Relaxed structures from a DFT study of the asymmetric 44.4° grain boundary (1 -11 5)/(-1 -1 1) (Σ21) in bcc Mo

They can include metastable forms and reference structures, such as a clean host or a free molecule. Learned potentials proposed many of the starting structures, and made any amorphous part.

A form of the boundary (Mo233), relaxed in r2SCAN:
233
Lattice="7.7178 0 -0.0002 3.8589 15.5955 0.0051 -1.2963 2.46 30.7543" pbc="T T T"
Mo 1.929 7.798 0
Mo 7.073 1.434 0.108
Mo 5.781 4.295 0.348
Mo 8.368 10.664 0.292
Mo 7.08 13.519 0.55
Mo 4.501 7.161 0.637
Mo 1.929 0.788 0.764
Mo 3.226 10.029 0.944
Mo 8.357 3.655 0.997
Mo 9.653 12.883 1.213
Mo 7.073 6.524 1.277
Mo 4.504 0.147 1.427
Mo 5.799 9.396 1.584
Mo 3.216 3.019 1.653
Mo 1.932 5.89 1.917
Mo 4.509 12.252 1.871
Mo 10.931 15.107 2.085
Mo 8.372 8.771 2.226
Mo 5.783 2.385 2.314
Mo 7.079 11.618 2.534
Mo 4.504 5.252 2.574
Mo 5.784 14.468 2.739
Mo 3.227 8.131 2.867
Mo 0.629 1.743 2.957
Mo 7.063 4.61 3.196
Mo 9.656 10.985 3.175
Mo 8.361 13.824 3.408
Mo 5.796 7.482 3.476
Mo 3.207 1.105 3.604
Mo 1.928 3.973 3.83
Mo 4.511 10.34 3.822
Mo 8.373 6.851 4.101
Mo 3.222 13.179 4.086
Mo 5.775 0.461 4.274
Mo 7.089 9.726 4.45
Mo 4.512 3.341 4.522
Mo 3.248 6.236 4.76
Mo 5.794 12.547 4.778
Mo 4.471 15.406 4.915
Mo 1.943 9.114 5.119
Mo 7.058 2.707 5.18
Mo 5.791 5.559 5.448
Mo 8.348 11.93 5.465
Mo 7.042 14.754 5.537
Mo 4.488 8.485 5.728
Mo 1.911 2.058 5.766
Mo 8.42 4.864 5.93
Mo 3.191 11.319 6.096
Mo 7.095 7.765 6.194
Mo 9.627 14.099 6.227
Mo 4.482 1.471 6.431
Mo 3.222 4.287 6.627
Mo 5.806 10.575 6.776
Mo 1.94 7.215 6.927
Mo 4.528 13.429 6.969
Mo 7.04 0.888 7.072
Mo 8.413 10.016 7.439
Mo 5.688 3.697 7.585
Mo 4.518 6.79 7.642
Mo 5.704 15.853 7.607
Mo 7.052 12.741 7.874
Mo 7.559 5.708 8.08
Mo 0.569 3.064 8.172
Mo 3.273 9.708 8.193
Mo 8.267 15.112 8.172
Mo 3.029 2.293 8.678
Mo 6.941 8.039 8.731
Mo 3.189 14.592 8.831
Mo 2.762 5.083 8.937
Mo 9.636 12.322 9.07
Mo 5.761 1.484 9.407
Mo 5.807 10.2 9.409
Mo 1.876 7.787 9.487
Mo 5.828 14.454 9.644
Mo 5.58 5.688 9.739
Mo 0.665 1.247 10.23
Mo 8.407 10.187 10.242
Mo 4.472 12.277 10.184
Mo 4.423 7.912 10.409
Mo 4.506 3.502 10.527
Mo 8.261 5.719 10.565
Mo 8.403 14.543 10.553
Mo 3.196 10.154 11.149
Mo 7.085 3.447 11.239
Mo 7.109 12.294 11.205
Mo 3.238 1.244 11.252
Mo 7.027 7.961 11.347
Mo 3.168 5.715 11.443
Mo 3.227 14.597 11.356
Mo 1.897 3.44 12.112
Mo 5.775 10.156 12.137
Mo 9.671 12.335 12.118
Mo 5.812 1.249 12.193
Mo 1.895 7.965 12.208
Mo 5.783 14.59 12.222
Mo 5.76 5.702 12.326
Mo 4.505 12.35 13.028
Mo 0.65 1.25 13.076
Mo 4.474 7.954 13.122
Mo 8.362 10.153 13.053
Mo 8.361 14.591 13.123
Mo 4.493 3.455 13.166
Mo 0.616 5.689 13.162
Mo 3.212 1.233 13.995
Mo 7.077 3.455 14.022
Mo 7.065 7.941 14.037
Mo 3.21 10.154 13.974
Mo 7.084 12.36 13.962
Mo 3.213 14.595 14.002
Mo 3.188 5.699 14.065
Mo 5.787 1.231 14.928
Mo 1.917 3.461 14.918
Mo 1.912 7.927 14.939
Mo 5.786 10.149 14.898
Mo 9.658 12.366 14.879
Mo 5.783 14.6 14.906
Mo 5.772 5.703 14.974
Mo 4.497 3.466 15.848
Mo 8.367 10.139 15.815
Mo 4.507 12.363 15.78
Mo 8.362 14.605 15.836
Mo 4.492 16.835 15.825
Mo 0.622 5.7 15.875
Mo 4.493 7.917 15.855
Mo 3.215 10.125 16.717
Mo 7.092 12.367 16.688
Mo 3.203 14.61 16.731
Mo 7.066 3.47 16.752
Mo 3.195 5.706 16.791
Mo 7.07 7.912 16.779
Mo 7.067 16.833 16.759
Mo 1.919 3.475 17.631
Mo 5.805 10.111 17.632
Mo 9.664 12.376 17.592
Mo 5.786 14.61 17.587
Mo 5.774 5.715 17.726
Mo 1.917 7.912 17.7
Mo 9.629 16.816 17.678
Mo 4.519 12.364 18.427
Mo 4.496 3.476 18.531
Mo 8.384 10.1 18.546
Mo 0.608 5.731 18.636
Mo 4.504 7.91 18.617
Mo 8.383 14.625 18.641
Mo 4.467 16.817 18.561
Mo 7.112 12.35 19.31
Mo 7.052 3.468 19.397
Mo 3.253 10.105 19.406
Mo 3.17 5.772 19.549
Mo 3.195 14.618 19.515
Mo 7.041 16.822 19.502
Mo 7.083 7.911 19.605
Mo 1.876 3.523 20.201
Mo 2.018 12.346 20.188
Mo 5.773 14.564 20.226
Mo 5.857 10.154 20.345
Mo 1.873 7.879 20.512
Mo 9.614 16.819 20.524
Mo 5.808 5.789 20.569
Mo 4.699 12.377 21.015
Mo 4.452 3.612 21.11
Mo 4.472 7.866 21.345
Mo 8.404 10.278 21.267
Mo 4.519 16.582 21.347
Mo 0.643 5.743 21.683
Mo 7.518 12.982 21.816
Mo 7.09 3.474 21.923
Mo 3.338 10.027 22.022
Mo 7.25 15.773 22.075
Mo 2.013 2.953 22.582
Mo 7.006 8.357 22.56
Mo 9.711 15.002 22.582
Mo 2.72 12.358 22.673
Mo 3.227 5.325 22.88
Mo 4.576 2.213 23.147
Mo 5.762 11.276 23.111
Mo 4.592 14.368 23.169
Mo 1.866 8.049 23.315
Mo 3.239 17.178 23.682
Mo 5.751 4.637 23.784
Mo 8.34 10.851 23.826
Mo 4.473 7.491 23.977
Mo 7.057 13.779 24.127
Mo 5.798 16.595 24.323
Mo 0.653 3.967 24.526
Mo 3.184 10.3 24.559
Mo 7.088 6.747 24.658
Mo 1.86 13.202 24.823
Mo 5.791 9.58 25.026
Mo 8.368 16.008 24.987
Mo 3.238 3.311 25.217
Mo 1.932 6.136 25.289
Mo 4.488 12.506 25.305
Mo 8.337 8.952 25.634
Mo 3.221 15.358 25.573
Mo 5.809 2.66 25.838
Mo 4.485 5.519 25.976
Mo 7.032 11.829 25.993
Mo 5.768 14.725 26.231
Mo 3.191 8.339 26.304
Mo 4.505 17.604 26.48
Mo 7.058 4.886 26.668
Mo 1.907 11.215 26.652
Mo 5.768 7.726 26.932
Mo 8.352 14.093 26.923
Mo 7.073 16.961 27.15
Mo 1.918 4.242 27.345
Mo 4.484 10.583 27.277
Mo 0.624 7.081 27.578
Mo 3.216 13.455 27.558
Mo 9.651 16.323 27.797
Mo 7.053 9.935 27.886
Mo 4.496 3.598 28.015
Mo 3.2 6.447 28.219
Mo 5.776 12.814 28.179
Mo 4.496 15.68 28.439
Mo 1.907 9.295 28.527
Mo -0.651 2.959 28.668
Mo 8.348 12.176 28.836
Mo 5.77 5.813 28.882
Mo 7.063 15.047 29.101
Mo 4.48 8.67 29.17
Mo 5.776 17.919 29.326
Mo 0.627 5.183 29.541
Mo 3.207 11.541 29.476
Mo 7.053 8.036 29.809
Mo 1.923 14.411 29.756
Mo 8.351 17.277 29.989
Mo 5.779 10.904 30.116
Mo 3.199 4.546 30.204
Mo 4.499 13.771 30.405
Mo 1.911 7.402 30.461
Mo 3.207 16.632 30.645

A form of the boundary (Mo231), relaxed in r2SCAN:
231
Lattice="7.7178 0 0.009 3.8589 15.5955 0.0082 -0.9477 1.9132 30.5074" pbc="T T T"
Mo 7.074 1.436 0.125
Mo 8.368 10.665 0.274
Mo 5.785 4.296 0.382
Mo 7.079 13.521 0.532
Mo 4.5 7.159 0.638
Mo 1.93 0.793 0.771
Mo 3.222 10.026 0.926
Mo 8.357 3.659 1.028
Mo 9.655 12.882 1.189
Mo 7.074 6.522 1.292
Mo 4.504 0.155 1.424
Mo 5.797 9.393 1.569
Mo 3.21 3.025 1.67
Mo 4.51 12.251 1.843
Mo 1.923 5.888 1.941
Mo 10.933 15.114 2.075
Mo 8.371 8.759 2.226
Mo 5.786 2.391 2.329
Mo 7.084 11.614 2.503
Mo 4.496 5.254 2.592
Mo 5.786 14.473 2.72
Mo 3.221 8.13 2.859
Mo 0.629 1.757 2.974
Mo 9.655 10.981 3.155
Mo 7.067 4.623 3.268
Mo 8.367 13.83 3.381
Mo 5.786 7.486 3.474
Mo 3.206 1.114 3.608
Mo 4.507 10.347 3.79
Mo 1.893 3.99 3.877
Mo 8.364 6.838 4.132
Mo 3.223 13.183 4.051
Mo 5.789 0.47 4.265
Mo 7.093 9.727 4.42
Mo 4.502 3.333 4.509
Mo 5.812 12.545 4.732
Mo 3.214 6.221 4.769
Mo 4.484 15.416 4.897
Mo 9.67 9.095 5.109
Mo 7.072 2.741 5.221
Mo 8.366 11.904 5.432
Mo 5.775 5.579 5.471
Mo 7.054 14.76 5.518
Mo 4.494 8.504 5.694
Mo 1.891 2.067 5.794
Mo 3.202 11.311 6.059
Mo 8.278 4.943 6.243
Mo 7.074 7.814 6.21
Mo 9.634 14.09 6.178
Mo 4.494 1.444 6.421
Mo 3.173 4.257 6.562
Mo 5.791 10.638 6.73
Mo 1.984 7.133 6.901
Mo 4.575 13.42 6.876
Mo 7.079 0.851 7.064
Mo 8.43 9.895 7.4
Mo 5.632 3.629 7.524
Mo 4.59 6.812 7.613
Mo 5.736 15.828 7.628
Mo 7.124 12.689 7.77
Mo 3.328 9.625 8.148
Mo 8.271 15.099 8.163
Mo 0.513 3.133 8.269
Mo 3.044 2.292 8.649
Mo 7.285 7.524 8.645
Mo 3.229 14.436 8.749
Mo 3.067 5.016 8.878
Mo 9.75 12.122 8.982
Mo 5.939 9.777 9.21
Mo 5.904 1.259 9.409
Mo 6.055 5.353 9.436
Mo 2.116 7.602 9.439
Mo 5.884 14.206 9.547
Mo 4.625 11.986 9.997
Mo 8.533 9.893 10.149
Mo 0.827 1.003 10.193
Mo 8.541 5.382 10.287
Mo 4.659 7.601 10.279
Mo 4.775 3.317 10.391
Mo 8.523 14.222 10.445
Mo 3.378 9.891 11.038
Mo 3.399 0.957 11.104
Mo 7.226 11.993 11.059
Mo 7.322 3.195 11.172
Mo 7.256 7.651 11.206
Mo 3.438 5.465 11.336
Mo 3.371 14.324 11.256
Mo 2.14 3.172 11.99
Mo 5.951 9.869 11.994
Mo 9.84 12.05 11.99
Mo 5.973 0.981 12.102
Mo 2.105 7.678 12.096
Mo 5.944 14.307 12.116
Mo 6.018 5.439 12.161
Mo 8.541 9.872 12.932
Mo 4.67 12.071 12.906
Mo 0.84 0.972 12.969
Mo 4.698 3.186 13.042
Mo 0.843 5.418 13.017
Mo 4.695 7.685 12.995
Mo 8.523 14.309 13.019
Mo 7.253 12.075 13.837
Mo 3.398 0.962 13.873
Mo 7.285 3.197 13.905
Mo 3.413 5.425 13.943
Mo 7.265 7.666 13.911
Mo 3.395 9.878 13.856
Mo 3.383 14.31 13.886
Mo 5.983 0.957 14.811
Mo 2.127 3.192 14.795
Mo 5.986 5.431 14.837
Mo 2.118 7.65 14.816
Mo 5.973 9.873 14.775
Mo 9.824 12.082 14.763
Mo 5.953 14.316 14.787
Mo 4.712 3.2 15.721
Mo 0.841 5.434 15.745
Mo 4.692 7.643 15.733
Mo 8.547 9.866 15.692
Mo 4.678 12.085 15.671
Mo 8.537 14.324 15.713
Mo 4.681 16.559 15.697
Mo 7.281 3.206 16.622
Mo 3.4 9.85 16.597
Mo 7.252 12.091 16.565
Mo 3.379 14.319 16.603
Mo 7.267 16.554 16.635
Mo 3.412 5.441 16.671
Mo 7.27 7.638 16.652
Mo 2.142 3.207 17.489
Mo 5.969 9.83 17.513
Mo 9.821 12.098 17.491
Mo 5.966 14.33 17.466
Mo 9.824 16.544 17.54
Mo 5.995 5.445 17.602
Mo 2.124 7.644 17.576
Mo 4.647 12.077 18.347
Mo 4.721 3.209 18.392
Mo 8.56 9.838 18.412
Mo 4.692 16.535 18.406
Mo 0.825 5.466 18.518
Mo 4.713 7.647 18.514
Mo 8.525 14.344 18.518
Mo 7.226 12.051 19.172
Mo 7.293 3.192 19.252
Mo 3.408 9.865 19.302
Mo 3.342 14.321 19.336
Mo 3.439 5.523 19.449
Mo 7.265 16.559 19.404
Mo 7.286 7.625 19.47
Mo 2.141 3.293 20.063
Mo 5.889 14.199 20.117
Mo 6.005 9.915 20.229
Mo 2.123 12.134 20.221
Mo 9.837 16.513 20.315
Mo 2.132 7.623 20.359
Mo 6.039 5.53 20.511
Mo 4.781 3.31 20.961
Mo 8.549 9.914 21.069
Mo 4.609 12.163 21.072
Mo 4.761 16.257 21.099
Mo 4.726 7.739 21.298
Mo 0.914 5.394 21.526
Mo 7.598 12.5 21.63
Mo 7.435 3.08 21.759
Mo 3.38 9.992 21.863
Mo 7.621 15.224 21.859
Mo 10.152 14.383 22.239
Mo 2.394 2.417 22.345
Mo 7.336 7.891 22.36
Mo 3.54 4.827 22.738
Mo 4.929 1.688 22.88
Mo 6.074 10.704 22.895
Mo 5.033 13.887 22.984
Mo 2.234 7.621 23.108
Mo 3.586 16.665 23.444
Mo 6.09 4.096 23.632
Mo 8.681 10.383 23.607
Mo 4.873 6.878 23.778
Mo 7.491 13.259 23.946
Mo 6.171 16.072 24.087
Mo 1.03 3.426 24.33
Mo 3.59 9.702 24.298
Mo 2.386 12.573 24.265
Mo 7.462 6.205 24.449
Mo 8.774 15.449 24.714
Mo 6.171 9.012 24.814
Mo 3.611 2.756 24.99
Mo 4.89 11.937 25.037
Mo 2.298 5.612 25.076
Mo 3.592 14.775 25.287
Mo 0.995 8.421 25.399
Mo 6.181 2.1 25.611
Mo 7.45 11.295 25.739
Mo 4.852 4.971 25.776
Mo 6.163 14.183 25.999
Mo 3.571 7.789 26.088
Mo 4.875 17.046 26.243
Mo 2.3 10.678 26.376
Mo 7.441 4.333 26.457
Mo 8.771 13.525 26.631
Mo 6.157 7.169 26.718
Mo 7.459 16.402 26.9
Mo 4.879 10.03 27.034
Mo 2.298 3.686 27.127
Mo 3.597 12.893 27.24
Mo 1.01 6.535 27.353
Mo 10.036 15.759 27.534
Mo 7.443 9.386 27.649
Mo 4.879 3.043 27.788
Mo 6.169 12.262 27.916
Mo 3.581 5.902 28.005
Mo 4.878 15.125 28.179
Mo 2.294 8.757 28.282
Mo -0.269 2.402 28.433
Mo 8.741 11.628 28.567
Mo 6.155 5.265 28.665
Mo 7.455 14.491 28.838
Mo 4.867 8.123 28.939
Mo 6.16 17.361 29.084
Mo 3.591 10.994 29.216
Mo 1.01 4.633 29.319
Mo 2.307 13.857 29.48
Mo 7.442 7.49 29.582
Mo 8.734 16.723 29.737
Mo 6.165 10.357 29.87
Mo 3.585 3.995 29.976
Mo 4.88 13.22 30.126
Mo 2.296 6.851 30.234
Mo 3.591 16.08 30.383
Mo 0.982 9.711 30.507
